Relaxed structures from a DFT study of a C dangling bond (backed by three Si) near the interface of SiO2 on the polar faces of 4H-SiC

They can include metastable forms and reference structures, such as a clean host or a free molecule. Learned potentials proposed many of the starting structures, and made any amorphous part.

A reaction's end (C91H9O63Si120, charge -1), relaxed in HSE06:
283
Lattice="11.0972 0 0 -0.4268 11.089 0 -0.8096 0.6209 25.9901" pbc="T T T"
C 4.061 4.649 0.518
C 3.166 7.639 0.643
C 4.938 1.642 0.669
C 0.965 5.322 0.742
C 6.159 6.882 0.722
C 8.278 9.058 0.722
C 10.852 0.138 0.802
C 7.964 1.062 0.759
C 1.886 2.401 0.785
C 10.008 3.075 0.823
C 7.036 3.91 0.802
C 9.192 6.089 0.811
C 0.19 8.322 0.846
C 5.303 9.833 0.812
C 2.315 10.577 0.781
Si 3.628 2.912 1.246
Si 2.745 5.873 1.178
Si 5.738 5.149 1.306
Si 4.867 8.1 1.347
Si 1.839 8.82 1.336
Si 7.038 10.34 1.297
Si 1.459 0.676 1.4
Si 6.599 2.193 1.369
Si 0.605 3.606 1.403
Si 8.743 4.351 1.413
Si -0.209 6.669 1.413
Si 7.866 7.344 1.352
Si 10.031 9.484 1.375
Si 4.025 11.052 1.381
Si 9.636 1.38 1.524
C 2.75 5.857 3.136
C 3.621 2.912 3.177
C 5.727 5.127 3.209
C 7.879 7.335 3.243
C 4.88 8.086 3.234
C 7.033 10.329 3.214
C 1.469 0.682 3.282
C 6.594 2.167 3.256
C 0.619 3.622 3.283
C 8.734 4.373 3.285
C -0.226 6.576 3.299
C 1.922 8.824 3.256
C 9.989 9.548 3.285
C 4.035 11.051 3.262
C 9.599 1.405 3.358
Si 5.309 3.402 3.85
Si 2.34 4.142 3.826
Si 4.444 6.357 3.828
Si 1.49 7.093 3.846
Si 6.594 8.584 3.84
Si 6.169 0.442 3.871
Si 3.184 1.191 3.866
Si 0.211 1.908 3.931
Si 8.298 2.65 3.901
Si 10.447 4.865 3.899
Si 7.439 5.613 3.859
Si 9.591 7.821 3.886
Si 3.605 9.319 3.876
Si 0.618 10.031 3.882
Si 8.728 10.763 3.913
C 2.344 4.136 5.743
C 4.453 6.355 5.737
C 6.591 8.577 5.745
C 6.169 0.429 5.766
C 3.185 1.185 5.772
C 0.201 1.908 5.809
C 8.295 2.644 5.784
C 5.312 3.393 5.754
C 10.442 4.858 5.784
C 7.441 5.609 5.755
C 1.494 7.083 5.754
C 9.585 7.818 5.779
C 3.613 9.317 5.776
C 0.622 10.041 5.786
C 8.72 10.769 5.798
Si 1.481 0.677 6.406
Si 9.577 1.407 6.39
Si 6.585 2.149 6.381
Si 3.612 2.904 6.389
Si 0.64 3.639 6.383
Si 8.728 4.373 6.375
Si 5.729 5.124 6.361
Si 2.761 5.856 6.382
Si -0.215 6.589 6.369
Si 7.867 7.34 6.362
Si 4.886 8.079 6.373
Si 1.909 8.808 6.388
Si 10.011 9.542 6.398
Si 7.015 10.289 6.4
Si 4.037 11.037 6.395
C 5.726 5.121 8.248
C 7.862 7.342 8.243
C 1.48 0.679 8.3
C 9.577 1.401 8.265
C 6.58 2.136 8.267
C 3.614 2.895 8.292
C 0.646 3.637 8.265
C 8.73 4.367 8.258
C 2.76 5.851 8.284
C -0.211 6.591 8.251
C 4.888 8.073 8.272
C 1.908 8.806 8.284
C 10.011 9.544 8.288
C 7.013 10.289 8.295
C 4.035 11.031 8.295
Si 6.991 3.867 8.837
Si 9.164 6.125 8.824
Si 7.874 0.927 8.917
Si 4.882 1.661 8.942
Si 1.91 2.41 8.925
Si 10.041 3.115 8.85
Si 4.034 4.618 8.917
Si 1.053 5.356 8.91
Si 6.165 6.84 8.888
Si 3.189 7.574 8.915
Si 0.198 8.31 8.9
Si 8.297 9.055 8.903
Si 5.308 9.792 8.923
Si 2.332 10.531 8.916
Si -0.664 11.275 8.908
C 10.052 3.099 10.712
C 6.982 3.853 10.688
C 9.162 6.126 10.674
C 7.877 0.928 10.829
C 1.908 2.415 10.832
C 4.038 4.615 10.826
C 1.052 5.348 10.821
C 6.165 6.835 10.787
C 3.193 7.573 10.823
C 0.193 8.301 10.792
C 8.295 9.051 10.799
C 5.308 9.789 10.829
C 2.327 10.53 10.806
C -0.669 11.28 10.802
C 4.879 1.656 10.872
Si 8.732 4.359 11.09
Si 1.471 0.681 11.405
Si 5.771 5.098 11.387
Si -0.258 6.566 11.393
Si 7.882 7.303 11.384
Si 1.896 8.804 11.416
Si 10.013 9.547 11.393
Si 7.02 10.284 11.438
Si 9.586 1.43 11.454
Si 6.605 2.169 11.451
Si 3.6 2.907 11.499
Si 0.603 3.627 11.454
Si 2.764 5.848 11.452
Si 4.9 8.064 11.462
Si 4.021 11.003 11.479
C 8.738 4.339 12.814
C 1.475 0.68 13.263
C 5.817 5.083 13.268
C -0.286 6.532 13.294
C 7.9 7.269 13.279
C 1.877 8.797 13.291
C 10.015 9.559 13.263
C 7.02 10.28 13.327
C 9.581 1.452 13.433
C 6.62 2.178 13.384
C 0.562 3.627 13.407
C 2.783 5.86 13.358
C 4.918 8.055 13.404
C 4.018 10.981 13.403
C 3.581 2.924 13.461
Si 10.192 4.793 13.841
Si 7.638 5.437 13.789
Si 9.595 7.813 13.839
Si 8.355 2.882 13.873
Si 4.554 6.298 13.92
Si 1.419 7.073 13.89
Si 0.617 10.047 13.878
Si 8.728 10.772 13.931
Si 6.169 0.428 13.963
Si 3.159 1.149 13.958
Si 0.223 1.874 13.99
Si 5.347 3.416 13.958
Si 2.244 4.197 14.037
Si 6.663 8.525 13.954
Si 3.554 9.214 14.031
C 8.719 4.408 15.131
H 1.257 7.145 15.337
O 4.79 6.16 15.549
O 9.539 7.936 15.469
O 0.667 10.213 15.522
O 6.07 0.426 15.579
O 2.948 1.027 15.588
O 0.425 1.657 15.65
O 5.509 3.628 15.589
O 6.988 8.551 15.584
O 3.324 8.93 15.648
O 8.732 10.499 15.561
O 1.984 4.48 15.653
Si 8.483 8.987 16.122
Si 1.525 0.542 16.212
H 8.703 4.446 16.216
Si 5.177 4.912 16.516
Si 6.212 0.723 17.145
H 10.386 1.754 17.084
Si 2.387 5.125 17.091
O 2.427 6.74 17.082
Si 3.065 8.234 17.105
O 7.442 1.743 17.339
O 3.869 4.567 17.396
O 4.874 1.437 17.724
O 6.258 5.269 17.655
O 8.736 8.906 17.688
O 4.517 8.167 17.796
O 1.218 11.484 17.809
O 10.009 1.517 17.94
O 6.051 10.378 17.86
O 2.066 9.087 18.047
O 1.495 4.574 18.319
Si 8.601 2.118 18.399
O 8.696 3.74 18.519
Si 5.559 9.047 18.645
O 8.926 6.437 18.715
Si 8.373 7.948 18.933
Si 1.46 10.306 18.924
O 6.762 8.046 19.043
Si 4.532 2.192 19.12
O 2.97 2.575 19.233
Si 5.86 5.013 19.247
O 5.459 3.461 19.391
Si 8.679 5.031 19.5
Si 1.872 3.679 19.636
O 0.043 10.005 19.619
H 4.813 5.91 19.724
O 8.184 1.407 19.789
O 4.842 9.538 19.989
O 7.2 5.191 20.136
O 2.491 10.641 20.146
O 0.513 2.976 20.162
O 4.941 1.141 20.262
O 9.04 8.555 20.252
O 9.766 4.796 20.658
Si 4.036 10.749 20.667
Si -0.998 9.637 20.803
O 2.449 4.597 20.861
Si 8.675 1.103 21.296
Si -0.514 3.546 21.296
O 9.247 10.913 21.318
O 9.554 2.397 21.738
O 1.071 6.628 21.731
O -0.181 8.931 21.998
O 7.336 0.885 22.2
Si 1.67 5.19 22.167
O 4.488 10.679 22.214
O 0.438 4.147 22.473
Si 0.227 7.569 22.759
Si 5.598 11.516 23.071
O 10.021 6.665 23.162
O 2.554 5.432 23.494
O 5.215 1.589 23.811
O 1.252 7.829 23.983
H 9.914 8.811 24.045
O 8.812 4.463 24.128
O 4.171 3.712 24.279
O 5.064 6.034 24.322
O 3.958 8.248 24.308
O 6.692 8.279 24.317
O 2.319 10.113 24.341
O 6.081 10.639 24.318
O 8.593 10.563 24.34
O -0.019 11.312 24.346
O 2.64 1.584 24.392
O 9.786 2.096 24.374
Si 9.591 5.869 24.494
Si 3.691 5.181 24.626
H -0.894 8.726 24.729
Si 4.09 2.208 24.773
Si 5.326 7.551 24.848
Si 2.438 8.567 24.784
Si 7.292 9.729 24.868
Si 1.475 11.335 24.933
Si 9.625 11.683 24.937
Si 8.79 3.148 25.093
O -0.103 5.676 25.321
O 7.447 2.155 25.371
O 8.523 6.727 25.36
H 0.99 3.025 25.682
H 6.26 4.518 25.698
H 4.463 10.462 25.71
